Relaxed point defects in MgBeSn2P4 (I-4)

Each is one defect in a periodic cell, named by the atoms that it adds and removes. Nearby atoms may have rearranged, and its site needn't be the most stable one. Unless it was free, the lattice is the bulk crystal's, which may come from another functional.

Cu in place of one Mg atom (Be6CuMg5P24Sn12, charge -1), relaxed in r2SCAN:
48
Lattice="2.8059 -8.4177 -5.6696 2.8059 8.4177 -5.6696 8.4177 -2.8059 5.6696" pbc="T T T"
Be 5.604 -2.762 -8.562
P 4.336 -4.056 -7.228
P 6.87 -1.537 -7.201
P 4.334 1.544 -7.206
Sn 5.551 -5.63 -5.675
Mg 8.407 -2.811 -5.675
Sn 5.588 -0.004 -5.672
P 3.957 -6.987 -4.27
P 12.877 -4.229 -4.266
P 7.126 -4.361 -4.154
P 4.083 4.351 -4.155
P 4.045 -1.278 -4.13
P 9.687 -1.278 -4.146
P 7.143 1.267 -4.149
Sn 5.57 -8.394 -2.884
Be 2.813 -5.654 -2.895
Sn 11.261 -2.827 -2.883
Be 8.413 -5.623 -2.846
Sn 5.607 -2.811 -2.84
Be 2.755 -0.021 -2.793
Be 8.422 -0.001 -2.843
Sn 5.612 2.813 -2.83
P 7.147 -6.899 -1.54
P 4.063 -4.352 -1.544
P 9.694 -4.346 -1.546
P 7.145 -1.265 -1.524
P 4.063 1.27 -1.522
P 9.689 1.279 -1.529
P 7.157 4.346 -1.515
P 9.795 -10.066 -1.403
P 1.435 -1.158 -1.405
Sn 8.437 -8.454 -0.021
Mg 5.619 -5.615 -0.01
Mg 11.215 -5.627 -0.011
Sn 2.799 -2.769 -0.017
Sn 8.43 -2.812 -0.004
Cu 0.003 -0.002 -0.005
Mg 5.61 0.012 0.008
Mg 11.219 0.003 -0.003
Sn 8.46 2.832 0.023
P 9.944 -7.149 1.528
P 6.882 -4.075 1.528
P 4.356 -1.531 1.548
P 9.957 -1.536 1.533
P 6.899 1.538 1.533
Sn 8.446 -5.575 2.868
Be 5.655 -2.792 2.874
Sn 8.394 -0.038 2.874

Cu in place of one Mg atom (Be6CuMg5P24Sn12, charge +1, atomic moments summing to 1.2 μB), relaxed in r2SCAN:
48
Lattice="2.8059 -8.4177 -5.6696 2.8059 8.4177 -5.6696 8.4177 -2.8059 5.6696" pbc="T T T"
Be 5.637 -2.765 -8.519
Sn 8.393 -0.032 -8.511
Be 5.564 2.769 -8.526
P 4.331 -4.053 -7.222
P 6.866 -1.54 -7.168
P 4.33 1.54 -7.186
Sn 5.549 -5.65 -5.712
Mg 8.386 -2.846 -5.651
Sn 11.24 -0.049 -5.65
Mg 2.806 2.824 -5.662
Sn 5.59 0.005 -5.644
Sn 5.595 5.645 -5.644
P 3.956 -7.012 -4.235
P 12.888 -4.214 -4.212
P 7.081 -4.398 -4.137
P 4.038 -1.277 -4.127
P 9.67 -1.292 -4.142
P 7.15 1.277 -4.146
P 4.078 4.352 -4.13
Be 8.415 -5.625 -2.865
Sn 5.599 -2.8 -2.839
Sn 11.238 -2.801 -2.842
Be 2.771 0.016 -2.824
Be 8.41 0.001 -2.843
Sn 5.625 2.813 -2.827
P 7.17 -6.919 -1.555
P 9.685 -4.362 -1.556
P 4.032 -4.334 -1.556
P 9.818 -10.051 -1.452
P 7.143 -1.262 -1.534
P 4.076 1.263 -1.527
P 9.699 1.273 -1.537
P 7.156 4.369 -1.516
P 1.431 -1.156 -1.442
Mg 5.609 -5.62 -0.022
Mg 11.215 -5.614 -0.015
Sn 8.426 -2.805 -0.029
Mg 5.635 0.028 -0.001
Sn 8.483 2.855 -0.025
Cu 11.214 5.597 -0.006
P 9.955 -7.139 1.527
P 6.882 -4.076 1.497
P 4.379 -1.522 1.539
P 9.958 -1.541 1.512
P 6.935 1.576 1.521
Sn 8.407 -5.588 2.836
Be 5.657 -2.829 2.849
Sn 8.436 -0.01 2.824

Cu in place of one Mg atom (Be6CuMg5P24Sn12, charge +3), loosely relaxed in r2SCAN:
48
Lattice="2.8059 -8.4177 -5.6696 2.8059 8.4177 -5.6696 8.4177 -2.8059 5.6696" pbc="T T T"
Sn 8.419 -0.193 -8.585
Be 5.665 -2.846 -8.496
Be 5.199 3.149 -8.185
P 4.323 -4.047 -7.216
P 6.865 -1.56 -7.18
P 4.324 1.513 -7.187
Sn 5.589 -5.712 -5.89
Mg 8.34 -2.904 -5.607
Sn 5.646 0.04 -5.643
Sn 11.127 0.06 -5.591
Mg 2.838 2.832 -5.632
Cu 13.293 -2.796 -5.523
P 4.205 -7.914 -5.219
P 4.061 -1.246 -4.169
P 7.219 1.288 -4.16
P 9.717 -6.836 -4.115
P 6.959 -4.499 -4.148
P 9.631 -1.305 -4.127
P 4.143 4.373 -4.127
P 12.791 -4.332 -4.047
Be 8.358 -5.635 -2.869
Sn 5.582 -2.782 -2.869
Be 2.921 0.101 -2.855
Sn 5.743 2.871 -2.872
Sn 11.156 -2.8 -2.788
Be 8.433 0.009 -2.838
Sn 11.17 2.989 -2.695
Be 8.485 5.618 -2.718
P 7.071 -6.92 -1.626
P 7.157 -1.275 -1.553
P 4.24 1.299 -1.622
P 9.621 -4.388 -1.526
P 4.059 -4.327 -1.533
P 9.724 1.296 -1.497
P 7.177 4.4 -1.466
P 9.745 -9.856 -1.422
P 1.782 -0.994 -1.248
Mg 5.646 -5.602 -0.019
Mg 11.214 -5.585 -0.011
Sn 8.422 -2.782 0.001
Mg 5.688 0.037 -0.026
Sn 8.438 2.816 -0.006
Sn 2.961 -2.809 0.111
P 9.972 -1.527 1.538
P 9.873 -6.988 1.585
P 6.862 -4.004 1.558
P 4.541 -1.547 1.573
Sn 8.453 0.034 2.804

Cu in place of one Mg atom (Be6CuMg5P24Sn12, atomic moments summing to 0.6 μB), relaxed in r2SCAN:
48
Lattice="2.8059 -8.4177 -5.6696 2.8059 8.4177 -5.6696 8.4177 -2.8059 5.6696" pbc="T T T"
Be 5.602 -2.747 -8.547
Sn 8.397 0 -8.516
Be 5.61 2.757 -8.548
P 4.335 -4.053 -7.219
P 6.86 -1.533 -7.19
P 4.333 1.546 -7.2
Cu 2.81 -8.416 -5.666
Sn 5.576 -5.626 -5.685
Mg 8.394 -2.817 -5.666
Sn 11.251 -0.054 -5.652
Sn 5.588 0.007 -5.663
P 4 -7.001 -4.259
P 12.837 -4.21 -4.258
P 7.14 1.279 -4.15
P 4.066 4.366 -4.151
P 7.124 -4.369 -4.14
P 4.051 -1.274 -4.128
P 9.672 -1.28 -4.139
Sn 11.238 -2.81 -2.853
Be 8.421 -5.626 -2.841
Sn 5.617 -2.799 -2.838
Be 2.782 0.018 -2.812
Be 8.415 0.012 -2.842
Sn 5.611 2.823 -2.838
Be 8.452 5.594 -2.809
P 4.047 -4.328 -1.551
P 7.171 -6.914 -1.529
P 9.692 -4.35 -1.539
P 7.148 -1.255 -1.526
P 4.079 1.276 -1.528
P 9.685 1.284 -1.532
P 7.142 4.355 -1.519
P 9.796 -10.089 -1.444
P 1.445 -1.123 -1.443
Mg 5.612 -5.616 -0.014
Mg 11.22 -5.617 -0.008
Sn 2.789 -2.754 0.013
Sn 8.43 -2.8 -0.016
Mg 5.622 0.021 0.003
Mg 11.219 0.02 -0.009
Sn 8.446 2.838 0.009
P 9.958 -7.14 1.538
P 6.88 -4.073 1.505
P 4.369 -1.524 1.547
P 9.967 -1.531 1.515
P 6.905 1.539 1.54
Sn 8.417 -5.569 2.861
Sn 8.425 -0.032 2.856

Cu in place of one Mg atom (Be6CuMg5P24Sn12, charge +2, atomic moments summing to 0.6 μB), loosely relaxed in r2SCAN:
48
Lattice="2.8059 -8.4177 -5.6696 2.8059 8.4177 -5.6696 8.4177 -2.8059 5.6696" pbc="T T T"
Sn 8.437 -0.188 -8.59
Be 5.635 -2.814 -8.498
Be 5.193 3.146 -8.188
P 4.319 -4.061 -7.219
P 6.866 -1.561 -7.183
P 4.311 1.512 -7.191
Sn 5.609 -5.714 -5.885
Sn 5.648 0.04 -5.66
Mg 8.352 -2.885 -5.629
Sn 11.12 0.051 -5.621
Mg 2.826 2.831 -5.635
Cu 13.367 -2.775 -5.53
P 4.264 -7.869 -5.17
P 6.988 -4.481 -4.159
P 4.065 -1.246 -4.174
P 7.22 1.289 -4.165
P 9.675 -6.878 -4.126
P 12.77 -4.333 -4.096
P 9.632 -1.299 -4.127
P 4.12 4.377 -4.129
Be 8.363 -5.645 -2.863
Sn 5.583 -2.792 -2.878
Be 2.931 0.111 -2.851
Sn 5.747 2.884 -2.88
Sn 11.164 -2.818 -2.816
Be 8.429 0.006 -2.838
Sn 11.173 2.985 -2.674
Be 8.493 5.613 -2.722
P 7.052 -6.901 -1.618
P 7.155 -1.286 -1.553
P 4.26 1.313 -1.635
P 9.627 -4.382 -1.528
P 4.045 -4.318 -1.527
P 9.704 1.296 -1.483
P 7.188 4.39 -1.465
P 9.727 -9.879 -1.423
P 1.803 -0.951 -1.206
Mg 5.641 -5.59 -0.016
Mg 11.214 -5.597 -0.011
Sn 8.434 -2.784 0.007
Mg 5.667 0.007 -0.028
Sn 8.411 2.8 0.032
Sn 2.946 -2.802 0.123
P 9.974 -1.521 1.547
P 9.863 -7 1.584
P 6.878 -4.009 1.569
P 4.538 -1.573 1.58
Sn 8.422 0.016 2.815
